Relaxed structures from a DFT study of the gas-phase ligand exchange Ir(acac)(CO)2 + SiCl4 → IrCl(CO)2 + SiCl3OC(CH3)(CHC(CH3)(O)); acac: acetylacetonate

They can include metastable forms and fragments. Learned potentials proposed many of the starting structures.

A free molecule (5 C, 3 Cl, 7 H, 2 O and 1 Si atoms, singlet), relaxed in ωB97X-D3(BJ):
18
pbc="F F F"
C -1.596 1.593 -1.502
H -1.873 1.118 -2.456
H -2.531 1.815 -0.965
H -1.044 2.522 -1.693
C -0.795 0.624 -0.694
O -1.41 -0.512 -0.476
C 0.481 0.885 -0.244
H 0.948 1.845 -0.456
C 1.224 -0.151 0.37
C 2.668 0.021 0.729
H 3.236 -0.853 0.379
H 2.743 0.042 1.828
H 3.094 0.944 0.316
O 0.711 -1.278 0.632
Si -1.117 -1.726 0.703
Cl -3.175 -2.201 0.717
Cl -1.057 -1.082 2.669
Cl -0.507 -3.608 0.141

The products' complex (7 C, 4 Cl, 7 H, 1 Ir, 4 O and 1 Si atoms, singlet), relaxed in ωB97X-D3(BJ):
24
pbc="F F F"
Ir 0.171 2.324 2.098
C -2.518 0.002 -0.812
H -2.842 -0.021 -1.86
H -3.228 -0.552 -0.181
H -2.499 1.043 -0.45
C -1.149 -0.571 -0.631
O -0.765 -0.654 0.592
C -0.356 -0.973 -1.706
H -0.735 -0.884 -2.722
C 0.905 -1.523 -1.483
C 1.77 -2.024 -2.595
H 1.275 -1.948 -3.57
H 2.044 -3.07 -2.39
H 2.703 -1.439 -2.602
O 1.422 -1.641 -0.309
C -0.762 3.065 3.516
O -1.341 3.51 4.395
C 0.298 3.975 1.275
O 0.385 4.987 0.752
Cl 2.773 -1.057 2.02
Si 0.837 -1.064 1.245
Cl 1.343 1.246 0.357
Cl 0.093 0.15 3.048
Cl 0.177 -2.883 2.012

An intermediate (7 C, 4 Cl, 7 H, 1 Ir, 4 O and 1 Si atoms, singlet), relaxed in ωB97X-D3(BJ):
24
pbc="F F F"
Ir 0.043 1.017 2.513
C 1.749 -1.399 0.763
H 2.332 -0.672 1.347
H 2.416 -1.994 0.126
H 1.247 -2.083 1.464
C 0.732 -0.681 -0.065
O 0.146 0.353 0.479
C 0.405 -1.114 -1.337
H 0.916 -1.992 -1.73
C -0.602 -0.516 -2.12
C -1.033 -1.117 -3.42
H -2.131 -1.177 -3.441
H -0.728 -0.432 -4.228
H -0.593 -2.107 -3.589
O -1.204 0.559 -1.797
C 0.057 1.833 4.157
O 0.077 2.364 5.168
C 0.069 -0.624 3.361
O 0.061 -1.642 3.886
Cl -0.065 3.028 1.289
Si -0.783 1.756 -0.549
Cl 1.115 2.138 -1.459
Cl -1.755 3.36 -1.451
Cl -2.469 1.142 0.631
